Relaxed structures: Pnma SrHfO3(010) on Pm-3m UO3(100)

1 cell of SrHfO3(010) on 2 of UO3(100), with [100] along [011]; the film is strained by +1.4% and +1.1% in the plane and −0.6% along its normal. The learned potential PET-MAD placed the film on the substrate, for up to three pairs of terminations. DFT then relaxed up to 6 Å on each side of the interface, with the rest of the substrate held and the rest of the film rigid, and the same atoms of each slab alone.

The interface (10 Hf, 60 O, 10 Sr and 10 U atoms), relaxed in r2SCAN+rVV10:
90
Lattice="4.1305 4.1305 0 -4.1305 4.1305 0 0 0 51.84" pbc="T T F"
O -4.093 4.109 6.505
O 1.879 4.49 8.232
O 0.348 2.189 8.319
U 4.094 4.108 8.287
O -0.429 6.019 8.28
O -1.961 3.721 8.375
U -0.039 4.107 8.364
O 4.051 4.109 10.191
O 0.026 4.147 10.546
U 0 0 12.488
O 0 2.065 12.488
O -2.065 4.13 12.488
U 0 4.131 12.488
O 2.065 4.13 12.488
O 0 6.196 12.488
O 0 0 14.554
O 0 4.131 14.554
U 0 0 16.619
O 0 2.065 16.619
O -2.065 4.13 16.619
U 0 4.131 16.619
O 2.065 4.13 16.619
O 0 6.196 16.619
O 0 0 18.684
O 0 4.131 18.684
U 0 0 20.749
O 0 2.065 20.749
O -2.065 4.13 20.749
U 0 4.131 20.749
O 2.065 4.13 20.749
O 0 6.196 20.749
O 4.035 4.222 22.742
O 0.103 3.915 22.909
O 1.613 6.532 23.325
U 0.622 7.417 24.557
O 2.571 3.085 24.768
U 0.524 3.344 24.806
O 0.437 1.267 25.038
O 0.618 5.325 25.425
O -1.45 3.463 25.476
O 0.877 3.106 26.914
Sr -1.45 5.496 26.941
O 0.208 7.595 26.861
Sr 2.688 5.394 26.955
O -1.504 3.535 28.647
O 0.787 5.381 28.703
Hf 0.559 7.432 28.896
Hf 0.539 3.329 28.953
O 0.332 1.255 29.154
O 2.619 3.103 29.229
Sr -1.633 5.301 30.95
Sr 2.543 5.27 30.939
O 0.905 7.238 30.941
O 0.314 3.658 30.955
O 0.325 1.252 32.672
O 2.618 3.081 32.686
Hf 0.554 3.317 32.97
Hf 0.555 7.448 32.969
O -1.51 3.555 33.252
O 0.786 5.383 33.265
O 0.771 2.963 34.994
Sr -1.399 5.465 34.995
Sr 2.7 5.497 34.994
O 0.213 7.69 34.994
O -1.509 3.555 36.736
O 0.79 5.382 36.724
Hf 0.555 3.317 37.02
Hf 0.555 7.448 37.02
O 0.324 1.252 37.317
O 2.619 3.08 37.302
O 0.337 3.671 39.045
Sr -1.625 5.3 39.045
Sr 2.537 5.265 39.045
O 0.896 7.204 39.044
O 0.325 1.252 40.773
O 2.618 3.081 40.786
Hf 0.528 3.311 41.052
Hf 0.546 7.423 41.051
O -1.512 3.575 41.342
O 0.809 5.382 41.358
O 0.776 3.023 43.089
O 0.282 7.687 43.089
Sr -1.469 5.381 43.231
Sr 2.615 5.425 43.235
O 0.564 5.375 44.848
O -1.516 3.324 44.85
Hf 0.592 3.279 45.014
Hf 0.519 7.489 45.015
O 0.536 1.246 45.246
O 2.615 3.296 45.223

The strained slab of Pnma SrHfO3(010) alone (10 Hf, 30 O and 10 Sr atoms), relaxed in r2SCAN+rVV10:
50
Lattice="4.1305 4.1305 0 -4.1305 4.1305 0 0 0 32" pbc="T T F"
O 0.651 2.833 6.832
O 0.101 7.513 6.832
Sr 2.821 5.365 7.003
Sr -1.496 5.552 7.005
O -1.564 3.573 8.571
O 0.843 5.298 8.566
Hf 0.506 3.261 8.809
Hf 0.529 7.368 8.809
O 0.175 1.161 9.106
O 2.56 2.908 9.104
O 0.275 3.579 10.87
Sr -1.688 5.202 10.9
Sr 2.469 5.174 10.897
O 0.839 7.129 10.87
O 0.264 1.161 12.595
O 2.558 2.99 12.608
Hf 0.494 3.226 12.892
Hf 0.494 7.357 12.892
O -1.57 3.464 13.174
O 0.726 5.292 13.187
O 0.711 2.872 14.916
Sr -1.459 5.373 14.917
Sr 2.64 5.406 14.916
O 0.153 7.598 14.916
O 0.729 5.291 16.646
O -1.569 3.464 16.658
Hf 0.494 3.226 16.942
Hf 0.494 7.357 16.942
O 0.264 1.161 17.239
O 2.558 2.989 17.224
O 0.277 3.58 18.967
Sr -1.685 5.209 18.968
Sr 2.477 5.174 18.967
O 0.835 7.113 18.966
O 0.264 1.161 20.695
O 2.558 2.99 20.708
Hf 0.468 3.219 20.974
Hf 0.485 7.332 20.973
O -1.572 3.484 21.264
O 0.748 5.29 21.28
O 0.715 2.931 23.011
O 0.222 7.596 23.011
Sr -1.53 5.29 23.154
Sr 2.555 5.333 23.157
O -1.577 3.233 24.773
O 0.503 5.284 24.77
Hf 0.531 3.188 24.936
Hf 0.458 7.398 24.937
O 2.555 3.205 25.145
O 0.475 1.154 25.169

The interface (10 Hf, 60 O, 10 Sr and 10 U atoms), relaxed in r2SCAN+rVV10:
90
Lattice="4.1305 4.1305 0 -4.1305 4.1305 0 0 0 53.76" pbc="T T F"
O -4.093 4.109 7.224
O 0.348 2.189 9.038
U 4.094 4.108 9.006
O 1.879 4.49 8.951
O -0.429 6.019 8.999
O -1.961 3.721 9.094
U -0.039 4.107 9.083
O 4.051 4.109 10.91
O 0.026 4.147 11.266
U 0 0 13.207
O 0 2.065 13.207
O -2.065 4.13 13.207
U 0 4.131 13.207
O 2.065 4.13 13.207
O 0 6.196 13.207
O 0 0 15.273
O 0 4.131 15.273
U 0 0 17.338
O 0 2.065 17.338
O -2.065 4.13 17.338
U 0 4.131 17.338
O 2.065 4.13 17.338
O 0 6.196 17.338
O 0 0 19.403
O 0 4.131 19.403
U 0 0 21.469
O 0 2.065 21.469
O -2.065 4.13 21.469
U 0 4.131 21.469
O 2.065 4.13 21.469
O 0 6.196 21.469
O -0.303 4.179 23.522
O -3.734 4.118 23.559
O 2.072 5.233 23.855
U 0.992 4.587 25.129
O 1.192 2.229 25.215
U -3.185 4.488 25.52
O 0.842 6.737 25.793
O -0.679 4.379 26.191
O 2.915 4.555 26.223
O -3.046 4.676 27.633
Hf -0.946 4.61 28.345
Hf 3.064 4.586 28.328
O -0.964 6.652 28.477
O -1.022 2.525 28.601
O 1.063 4.573 28.65
Sr 1.036 2.507 30.273
O 3.617 4.492 30.289
O -1.5 4.663 30.284
Sr 1.101 6.684 30.262
O 1.06 4.735 31.946
O -0.819 2.514 32.087
Hf -1.03 4.547 32.307
Hf 3.124 4.581 32.297
O -1.179 6.64 32.503
O -3.071 4.394 32.68
Sr 0.977 2.4 34.318
O -0.664 4.339 34.318
O 2.908 4.936 34.318
Sr 0.946 6.565 34.319
O -1.235 6.648 36.046
O -3.072 4.346 36.06
Hf -1.005 4.583 36.343
Hf 3.125 4.583 36.343
O -0.773 2.518 36.639
O 1.061 4.821 36.625
Sr 1.14 2.632 38.368
O 3.342 4.228 38.368
O -1.347 4.824 38.368
Sr 1.172 6.73 38.368
O -0.77 2.517 40.098
O 1.062 4.82 40.109
Hf -1.005 4.583 40.393
Hf 3.125 4.582 40.393
O -3.072 4.345 40.675
O -1.236 6.648 40.691
Sr 0.968 2.401 42.392
O -0.654 4.357 42.409
O 2.91 4.943 42.409
Sr 0.945 6.558 42.391
O -3.073 4.262 44.179
O -1.325 6.646 44.177
Hf -0.974 4.592 44.478
Hf 3.133 4.616 44.478
O -0.668 2.522 44.726
O 1.063 4.92 44.72
Sr 1.321 2.589 46.289
Sr 1.133 6.908 46.287
O 3.278 4.18 46.453
O -1.411 4.737 46.453

The strained slab of Pnma SrHfO3(010) alone (10 Hf, 30 O and 10 Sr atoms), relaxed in r2SCAN+rVV10:
50
Lattice="4.1305 4.1305 0 -4.1305 4.1305 0 0 0 32" pbc="T T F"
O -3.015 4.543 6.849
O -0.955 6.614 6.816
Hf 3.221 4.509 7.072
Hf -0.983 4.592 7.071
O -0.941 2.483 7.248
O 1.116 4.558 7.244
Sr 1.11 2.53 8.854
Sr 1.165 6.606 8.859
O 3.416 4.248 8.991
O -1.221 4.811 8.991
O -0.727 2.482 10.714
O 1.115 4.774 10.734
Hf -0.956 4.527 11.033
Hf 3.16 4.54 11.034
O -3.016 4.338 11.308
O -1.158 6.612 11.326
Sr 1.032 2.367 13.037
O -0.61 4.306 13.036
O 2.962 4.904 13.037
Sr 1 6.533 13.037
O -3.018 4.314 14.778
O -1.181 6.616 14.765
Hf -0.951 4.55 15.062
Hf 3.179 4.55 15.062
O 1.115 4.788 15.344
O -0.719 2.486 15.357
Sr 1.195 2.599 17.086
O 3.396 4.196 17.086
O -1.293 4.792 17.087
Sr 1.226 6.698 17.087
O -0.716 2.485 18.816
O 1.116 4.788 18.828
Hf -0.951 4.55 19.112
Hf 3.179 4.55 19.112
O -3.017 4.313 19.394
O -1.181 6.615 19.409
Sr 1.022 2.369 21.11
O -0.599 4.324 21.128
O 2.964 4.911 21.128
Sr 0.999 6.525 21.109
O -3.019 4.23 22.897
O -1.27 6.614 22.895
Hf -0.919 4.559 23.197
Hf 3.187 4.584 23.197
O -0.613 2.489 23.444
O 1.118 4.888 23.439
Sr 1.375 2.557 25.008
Sr 1.187 6.875 25.006
O 3.333 4.148 25.172
O -1.356 4.704 25.171
